Relaxed structures from a DFT study of Cl at the coincidence interface of Ir(111) with two sheets of graphene

They can include metastable forms and reference structures, such as a clean host or a free molecule. Learned potentials proposed many of the starting structures, and made any amorphous part.

A slab (C64ClIr78), relaxed in r2SCAN+rVV10 with the first 45 atoms held:
143
Lattice="9.4881 2.3477 0 -6.7772 7.0431 0 0 0 30.78" pbc="T T F"
C 3.389 1.554 9.831
C 5.76 2.142 9.831
C 3.05 2.923 9.815
C 1.695 3.314 9.831
C 5.421 3.511 9.815
C 4.066 3.901 9.806
C 6.437 4.489 9.831
C 1.356 4.683 9.834
C 3.727 5.27 9.815
C 2.372 5.661 9.831
C 6.098 5.858 9.834
C 4.743 6.248 9.831
C -2.033 8.207 9.834
C 1.017 0.967 9.86
C 0.678 2.336 9.852
C -0.678 2.728 9.856
C 8.132 2.728 9.86
C -1.017 4.097 9.853
C 7.792 4.097 9.852
C -2.373 4.488 9.854
C 0 5.075 9.854
C -2.712 5.858 9.853
C -4.067 6.249 9.856
C -0.339 6.445 9.853
C -1.695 6.837 9.854
C 2.033 7.031 9.852
C 0.677 7.423 9.856
C -4.405 7.619 9.852
C 4.404 7.618 9.852
C 3.049 8.009 9.86
C 0.338 8.793 9.852
C 2.71 9.379 9.871
Ir -1.356 2.334 13.305
Ir 1.353 2.339 13.306
Ir 4.063 2.337 13.309
Ir 6.775 2.333 13.306
Ir -2.71 4.682 13.305
Ir 0 4.686 13.305
Ir 2.712 4.686 13.309
Ir 5.422 4.681 13.309
Ir -4.069 7.033 13.305
Ir -1.358 7.031 13.305
Ir 1.357 7.033 13.305
Ir 4.069 7.032 13.306
Ir 2.71 9.379 13.304
Cl 3.709 5.394 3.608
C -0.001 0.005 6.485
C 2.37 0.592 6.481
C 4.742 1.18 6.476
C -0.34 1.374 6.481
C -1.696 1.766 6.482
C 7.114 1.766 6.481
C 2.032 1.962 6.482
C 0.676 2.353 6.482
C 4.403 2.549 6.482
C 3.048 2.941 6.488
C -2.036 3.135 6.484
C 6.775 3.136 6.482
C -3.391 3.526 6.493
C 5.42 3.528 6.489
C 0.338 3.723 6.484
C -1.018 4.114 6.481
C 2.709 4.309 6.499
C 1.355 4.7 6.493
C -3.73 4.895 6.489
C 5.082 4.896 6.499
C -5.086 5.287 6.497
C 3.726 5.287 6.495
C -1.357 5.482 6.479
C -2.714 5.873 6.48
C 1.016 6.07 6.489
C -0.339 6.461 6.48
C -5.423 6.656 6.488
C 3.387 6.658 6.505
C 2.033 7.048 6.497
C -3.052 7.244 6.478
C -0.679 7.831 6.478
C 1.693 8.417 6.488
Ir 0 1.554 15.476
Ir 2.71 1.554 15.477
Ir 5.422 1.554 15.476
Ir -1.355 3.902 15.475
Ir 1.355 3.903 15.476
Ir 4.066 3.902 15.477
Ir 6.778 3.902 15.477
Ir -2.711 6.25 15.475
Ir -5.422 6.25 15.476
Ir 0 6.251 15.475
Ir 2.711 6.251 15.477
Ir 5.422 6.25 15.476
Ir 1.356 8.598 15.477
Ir 1.355 0.773 17.678
Ir -2.711 3.121 17.677
Ir 0 3.121 17.678
Ir 2.711 3.121 17.678
Ir 5.422 3.121 17.678
Ir 8.133 3.121 17.678
Ir -4.066 5.469 17.677
Ir -1.356 5.469 17.677
Ir 1.355 5.469 17.677
Ir 4.066 5.469 17.678
Ir -2.711 7.816 17.677
Ir 0 7.816 17.678
Ir 2.711 7.816 17.678
Ir -1.354 2.336 19.904
Ir 1.357 2.337 19.904
Ir 4.067 2.336 19.904
Ir 6.779 2.336 19.904
Ir -2.709 4.684 19.903
Ir 0.001 4.684 19.903
Ir 2.712 4.684 19.904
Ir 5.423 4.684 19.904
Ir -4.065 7.032 19.904
Ir -1.354 7.032 19.903
Ir 1.357 7.032 19.904
Ir 4.068 7.032 19.904
Ir 2.712 9.38 19.904
Ir 0.001 1.555 22.107
Ir 2.712 1.555 22.107
Ir 5.423 1.555 22.107
Ir -1.355 3.903 22.107
Ir 1.356 3.903 22.107
Ir 4.067 3.903 22.107
Ir 6.778 3.903 22.107
Ir -5.421 6.25 22.107
Ir -2.71 6.25 22.107
Ir 0.001 6.25 22.107
Ir 2.712 6.25 22.107
Ir 5.423 6.251 22.107
Ir 1.356 8.598 22.107
Ir 1.357 0.774 24.275
Ir -2.709 3.121 24.275
Ir 0.002 3.122 24.275
Ir 2.713 3.122 24.275
Ir 5.423 3.122 24.275
Ir 8.134 3.122 24.275
Ir -4.065 5.469 24.275
Ir -1.354 5.469 24.275
Ir 1.357 5.469 24.275
Ir 4.068 5.469 24.275
Ir -2.709 7.817 24.275
Ir 0.002 7.817 24.275
Ir 2.713 7.817 24.275

A slab (C64Ir78), relaxed in r2SCAN+rVV10 with the first 45 atoms held:
142
Lattice="9.4881 2.3477 0 -6.7772 7.0431 0 0 0 30.78" pbc="T T F"
C 3.389 1.554 9.831
C 5.76 2.142 9.831
C 3.05 2.923 9.815
C 1.695 3.314 9.831
C 5.421 3.511 9.815
C 4.066 3.901 9.806
C 6.437 4.489 9.831
C 1.356 4.683 9.834
C 3.727 5.27 9.815
C 2.372 5.661 9.831
C 6.098 5.858 9.834
C 4.743 6.248 9.831
C -2.033 8.207 9.834
C 1.017 0.967 9.86
C 0.678 2.336 9.852
C -0.678 2.728 9.856
C 8.132 2.728 9.86
C -1.017 4.097 9.853
C 7.792 4.097 9.852
C -2.373 4.488 9.854
C 0 5.075 9.854
C -2.712 5.858 9.853
C -4.067 6.249 9.856
C -0.339 6.445 9.853
C -1.695 6.837 9.854
C 2.033 7.031 9.852
C 0.677 7.423 9.856
C -4.405 7.619 9.852
C 4.404 7.618 9.852
C 3.049 8.009 9.86
C 0.338 8.793 9.852
C 2.71 9.379 9.871
Ir -1.356 2.334 13.305
Ir 1.353 2.339 13.306
Ir 4.063 2.337 13.309
Ir 6.775 2.333 13.306
Ir -2.71 4.682 13.305
Ir 0 4.686 13.305
Ir 2.712 4.686 13.309
Ir 5.422 4.681 13.309
Ir -4.069 7.033 13.305
Ir -1.358 7.031 13.305
Ir 1.357 7.033 13.305
Ir 4.069 7.032 13.306
Ir 2.71 9.379 13.304
C -0.358 1.312 6.484
C 2.014 1.898 6.48
C 0.659 2.289 6.482
C 4.386 2.485 6.476
C 3.031 2.877 6.477
C -2.052 3.072 6.481
C 6.758 3.072 6.48
C 5.403 3.463 6.477
C 0.32 3.659 6.482
C -1.036 4.05 6.483
C 7.775 4.05 6.482
C 2.692 4.246 6.476
C 1.336 4.637 6.48
C -3.747 4.833 6.481
C 5.064 4.833 6.476
C 3.708 5.224 6.476
C -1.375 5.42 6.483
C -2.73 5.811 6.483
C 6.08 5.811 6.48
C 0.997 6.007 6.481
C -0.358 6.398 6.483
C -5.441 6.594 6.484
C 3.369 6.594 6.48
C 2.014 6.985 6.482
C -3.069 7.181 6.481
C -4.424 7.572 6.482
C 4.386 7.572 6.482
C -0.697 7.768 6.481
C -2.052 8.159 6.48
C 1.675 8.355 6.484
C 0.32 8.746 6.482
C 2.692 9.333 6.485
Ir 0 1.554 15.477
Ir 2.71 1.555 15.477
Ir 5.422 1.555 15.477
Ir -1.355 3.902 15.476
Ir 1.355 3.903 15.477
Ir 4.066 3.903 15.478
Ir 6.778 3.902 15.477
Ir -5.422 6.251 15.477
Ir -2.712 6.25 15.476
Ir 0 6.251 15.476
Ir 2.711 6.251 15.477
Ir 5.422 6.25 15.477
Ir 1.356 8.598 15.477
Ir 1.355 0.774 17.679
Ir -2.712 3.121 17.678
Ir -0.001 3.121 17.679
Ir 2.71 3.121 17.679
Ir 5.421 3.121 17.679
Ir 8.132 3.121 17.679
Ir -4.067 5.469 17.679
Ir -1.356 5.469 17.678
Ir 1.355 5.469 17.678
Ir 4.066 5.469 17.679
Ir -2.712 7.817 17.678
Ir -0.001 7.816 17.678
Ir 2.71 7.817 17.679
Ir -1.355 2.337 19.905
Ir 1.356 2.337 19.905
Ir 4.067 2.337 19.905
Ir 6.778 2.337 19.905
Ir -2.71 4.685 19.905
Ir 0.001 4.685 19.904
Ir 2.711 4.685 19.905
Ir 5.423 4.685 19.905
Ir -4.066 7.032 19.905
Ir -1.355 7.032 19.905
Ir 1.356 7.033 19.905
Ir 4.067 7.032 19.905
Ir 2.712 9.38 19.905
Ir 0 1.556 22.109
Ir 2.711 1.556 22.109
Ir 5.422 1.556 22.108
Ir -1.355 3.904 22.109
Ir 1.356 3.903 22.109
Ir 4.067 3.903 22.108
Ir 6.777 3.904 22.108
Ir -5.422 6.251 22.109
Ir -2.711 6.251 22.109
Ir 0 6.251 22.108
Ir 2.711 6.251 22.109
Ir 5.422 6.251 22.109
Ir 1.356 8.599 22.109
Ir 1.356 0.774 24.277
Ir -2.71 3.122 24.276
Ir 0.001 3.122 24.276
Ir 2.712 3.122 24.276
Ir 5.423 3.122 24.276
Ir 8.134 3.122 24.276
Ir -4.065 5.47 24.277
Ir -1.355 5.47 24.277
Ir 1.356 5.47 24.276
Ir 4.067 5.47 24.276
Ir -2.71 7.818 24.276
Ir 0.001 7.817 24.276
Ir 2.712 7.817 24.276
